Relaxed structures from a DFT study of interstitial H in amorphous Ga-Zn oxide (Ga:Zn = 1:2)

They can include metastable forms and reference structures, such as a clean host or a free molecule. Learned potentials proposed many of the starting structures, and made any amorphous part.

A periodic cell (Ga24HO84Zn48, charge -1), relaxed in HSE06:
157
Lattice="12.67 0 0 0 12.67 0 0 0 12.67" pbc="T T T"
O 10.054 7.465 0.021
O 4.962 5.857 0.081
O 8.74 9.931 0.095
Zn 3.383 10.647 0.073
O 6.714 11.59 0.191
O 6.766 7.951 0.422
O 11.822 10.144 0.56
Zn 5.78 0.533 0.699
Zn 6.917 6.007 0.873
O 3.992 12.3 0.856
O 11.946 0.806 0.999
Zn 8.755 3.715 0.969
Zn 6.939 9.864 1.038
Ga 10.105 0.637 1.14
Zn 0.997 5.931 1.224
Ga 10.252 6.08 1.24
Zn 10.134 9.169 1.161
O 1.22 7.914 1.325
O 8.997 1.99 1.696
Zn 4.306 5.814 1.822
O 3.165 9.914 1.883
Zn 12.169 11.768 1.863
O 8.669 5.496 2.001
O 11.879 5.742 2.181
O 2.558 5.446 2.284
O 6.198 1.117 2.481
Zn 4.483 11.177 2.512
O 10.247 11.984 2.465
O 5.962 6.176 2.731
O 10.308 7.986 2.684
Ga 2.244 8.669 2.752
O 6.053 9.922 2.763
Ga 7.76 1.804 3.074
O 0.756 11.298 3.137
Zn 5.703 8.023 3.284
Zn 12.039 7.431 3.436
Zn 7.484 5.213 3.522
Zn 11.965 4.424 3.636
O 3.719 7.971 3.728
Zn 2.052 12.495 3.727
Zn 4.893 1.582 3.789
Ga 2.676 4.483 3.78
O 7.254 3.342 3.926
O 3.92 12.432 3.879
O 3.588 2.945 3.96
O 0.815 8.63 3.961
Zn 9.198 8.054 4.18
Ga 9.976 11.949 4.307
O 8.615 0.831 4.366
O 1.005 3.921 4.424
Zn 6.951 10.204 4.451
O 10.498 3.749 4.578
O 7.321 8.162 4.637
Ga 0.189 10.287 4.584
O 11.069 10.355 4.791
O 8.638 10.846 5.042
O 11.973 6.283 5.067
O 1.351 0.847 5.179
Zn 10.165 2.05 5.254
Zn 2.232 2.459 5.35
O 2.929 5.579 5.3
O 8.183 5.596 5.38
Ga 3.637 7.338 5.432
O 10.868 0.336 5.572
O 5.616 1.157 5.735
Zn 10.151 5.26 5.699
Zn 4.47 12.098 5.72
Zn 7.561 3.699 5.81
Zn 0.933 5.412 5.753
O 5.671 10.625 5.809
O 5.313 6.707 5.949
Zn 7.585 0.813 6.011
O 9.892 8.069 5.999
O 1.221 10.795 6.021
Ga 7.126 6.998 6.112
Ga 9.679 9.883 6.26
Zn 4.549 4.996 6.607
O 8.771 2.429 6.744
Zn 11.616 7.406 6.686
Ga 1.527 12.513 6.695
O 2.678 8.026 6.79
O 3.261 2.905 6.926
O 5.993 3.745 6.936
Ga 4.92 2.139 7.134
O 3.308 12.527 7.198
Zn 1.639 9.521 7.403
Ga 6.557 10.726 7.377
Zn 11.195 12.448 7.365
O 10.723 5.69 7.528
O 8.04 9.624 7.488
O 7.436 12.366 7.544
O 0.863 5.296 7.65
O 10.615 10.61 7.674
O 7.555 6.808 7.886
O 12.662 8.474 7.894
O 0.311 0.221 7.988
Zn 2.142 6.772 8.131
O 3.603 5.395 8.234
O 11.424 2.978 8.302
Ga 9.666 2.52 8.395
Zn 2.414 3.845 8.388
Zn 9.383 6.557 8.534
Ga 12.036 4.693 8.575
O 5.575 1.949 8.84
Zn 6.711 3.581 8.837
O 5.382 10.638 8.75
O 9.921 0.7 8.898
Ga 11.546 9.525 8.898
Zn 3.685 11.638 8.896
O 2.155 10.365 9.119
Ga 8.242 12.599 9.135
Zn 0.183 1.745 9.188
Ga 8.639 9.445 9.203
O 10.138 8.342 9.341
O 8.553 3.449 9.475
O 1.114 3.357 9.623
Ga 6.884 6.716 9.635
O 6.077 5.024 9.908
Ga 4.191 5.752 9.949
O 2.457 7.051 10.052
O 5.17 7.352 10.064
Zn 5.519 9.389 10.117
O 8.806 11.062 10.067
O 11.739 5.477 10.211
O 7.354 8.651 10.233
O 11.776 10.656 10.285
Zn 0.917 11.402 10.347
Ga 5.498 0.988 10.413
O 8.614 6.363 10.4
Zn 2.611 8.966 10.449
O 3.937 0.022 10.49
O 7.227 0.357 10.565
Zn 10.855 12.385 10.565
O 0.01 0.494 10.759
O 3.713 4.262 10.878
Zn 0.858 6.334 10.854
Zn 10.828 7.119 10.921
Zn 8.654 4.55 11.087
O 12.577 7.966 11.298
Zn 2.031 3.617 11.447
O 4.25 9.321 11.584
Zn 5.442 3.957 11.811
Zn 11.827 4.001 11.781
O 1.671 10.212 11.838
Ga 8.203 11.595 11.834
Zn 8.315 8.109 11.904
O 5.23 1.924 12.016
Zn 5.039 7.661 12.144
O 9.684 12.664 12.139
Zn 3.325 0.907 12.181
Ga 0.015 1.755 12.216
O 0.878 5.026 12.257
H 11.553 10.477 12.351
O 1.844 1.992 12.48
O 7.285 4.311 12.51
O 10.16 4.653 12.586
Ga 0.574 8.975 12.63

A periodic cell (Ga24O84Zn48), relaxed in r2SCAN:
156
Lattice="12.67 0 0 0 12.67 0 0 0 12.67" pbc="T T T"
O 10.067 7.405 0.04
Ga 0.572 9.141 0.037
O 8.727 9.909 0.031
O 4.932 5.895 0.086
Zn 3.404 10.737 0.098
O 6.743 11.62 0.208
O 6.778 7.96 0.453
Zn 5.842 0.571 0.719
Zn 6.912 6.005 0.83
Zn 8.841 3.722 0.898
O 11.959 10.061 0.924
O 4.023 12.394 0.878
Zn 10.248 9.329 0.991
Zn 6.961 9.88 1.037
O 11.957 0.865 1.118
Ga 10.076 0.641 1.151
Zn 1.033 6.033 1.242
O 1.418 7.94 1.248
Ga 10.236 6.462 1.615
O 9.005 2.009 1.708
Zn 4.323 5.873 1.865
O 3.136 10.076 1.929
O 8.784 5.433 1.965
Zn 12.095 11.648 1.955
O 2.578 5.356 2.208
O 11.919 5.836 2.198
O 6.211 1.106 2.513
Zn 4.518 11.265 2.538
O 10.199 12.004 2.469
O 6.032 6.191 2.7
O 10.291 8.02 2.713
Ga 2.298 8.726 2.722
O 6.053 9.959 2.753
Ga 7.776 1.823 3.079
Zn 5.754 8.044 3.24
O 0.737 11.504 3.257
Zn 7.527 5.202 3.486
Zn 12.092 7.568 3.524
O 3.76 7.928 3.647
Zn 11.972 4.515 3.666
Zn 4.93 1.637 3.821
Ga 2.674 4.472 3.756
Zn 2.094 12.612 3.807
O 7.233 3.356 3.92
O 3.949 12.495 3.917
O 3.585 2.945 4.031
O 0.873 8.74 3.95
Zn 9.158 8.12 4.21
Ga 9.973 11.976 4.32
O 8.633 0.849 4.374
O 0.997 3.947 4.428
Zn 6.926 10.245 4.449
O 10.492 3.794 4.558
Ga 0.223 10.39 4.623
O 7.295 8.191 4.65
O 11.083 10.364 4.772
O 8.635 10.841 5.017
O 12.009 6.32 5.059
Zn 10.195 2.078 5.219
O 1.337 0.914 5.281
O 2.93 5.589 5.273
Zn 2.2 2.534 5.425
O 8.169 5.611 5.36
Ga 3.659 7.343 5.381
O 10.889 0.362 5.583
Zn 10.104 5.262 5.712
Zn 4.497 12.126 5.742
O 5.628 1.179 5.752
Zn 7.517 3.715 5.809
Zn 0.965 5.446 5.765
O 5.66 10.625 5.835
Zn 7.595 0.866 6.013
O 5.303 6.692 5.953
O 9.898 8.082 5.998
Ga 7.107 6.999 6.118
O 1.239 10.851 6.095
Ga 9.678 9.903 6.247
Zn 4.486 4.988 6.609
O 8.793 2.464 6.685
Zn 11.624 7.43 6.659
O 2.68 8.02 6.738
Ga 1.571 12.564 6.77
O 5.938 3.748 6.909
O 3.22 2.954 7.006
Ga 4.859 2.116 7.152
O 3.372 12.624 7.245
Zn 1.706 9.524 7.393
Ga 6.583 10.751 7.386
Zn 11.22 12.484 7.377
O 10.702 5.733 7.509
O 8.062 9.638 7.49
O 7.473 12.391 7.529
O 10.638 10.639 7.628
O 0.88 5.28 7.669
O 7.552 6.806 7.895
O 0.049 8.442 7.866
O 0.34 0.22 8.087
Zn 2.14 6.812 8.122
Ga 9.654 2.545 8.348
O 3.579 5.421 8.261
O 11.418 3.043 8.36
Zn 2.371 3.88 8.482
Ga 11.999 4.779 8.553
Zn 9.376 6.567 8.572
O 5.569 1.962 8.842
Zn 6.642 3.636 8.777
Ga 11.585 9.536 8.797
O 5.45 10.702 8.803
O 9.964 0.737 8.876
Zn 3.749 11.675 8.916
O 2.251 10.365 9.093
Ga 8.286 12.636 9.116
Zn 0.154 1.794 9.17
Ga 8.659 9.476 9.211
O 8.48 3.492 9.332
O 10.168 8.373 9.326
Ga 6.88 6.737 9.649
O 1.065 3.361 9.751
O 6.049 5.043 9.929
Ga 4.183 5.802 9.969
O 2.491 7.111 10.055
O 5.177 7.4 10.091
O 11.869 10.684 10.139
O 8.893 11.103 10.058
O 11.791 5.694 10.15
O 7.378 8.681 10.242
Zn 5.541 9.427 10.154
Zn 0.972 11.381 10.242
Ga 5.546 1.009 10.408
O 8.602 6.359 10.43
O 3.955 0.068 10.514
Zn 2.649 9.021 10.506
O 7.268 0.362 10.566
Zn 10.833 12.238 10.589
O 12.655 0.524 10.798
O 3.691 4.291 10.896
Zn 0.908 6.464 10.871
Zn 10.88 7.341 10.925
Zn 8.613 4.466 10.991
O 12.63 8.055 11.381
Zn 2.02 3.681 11.474
O 4.283 9.382 11.638
Zn 5.458 4.012 11.803
Zn 11.734 4.537 11.795
O 1.704 10.332 11.828
Ga 8.214 11.613 11.821
Zn 8.31 8.049 11.905
O 5.283 1.971 12.016
O 10.119 3.847 12.122
O 9.722 12.663 12.148
Zn 3.454 1.001 12.192
Zn 5.02 7.703 12.188
O 0.81 5.048 12.268
Ga 0.355 1.198 12.416
O 7.297 4.351 12.513
O 1.898 2.053 12.564
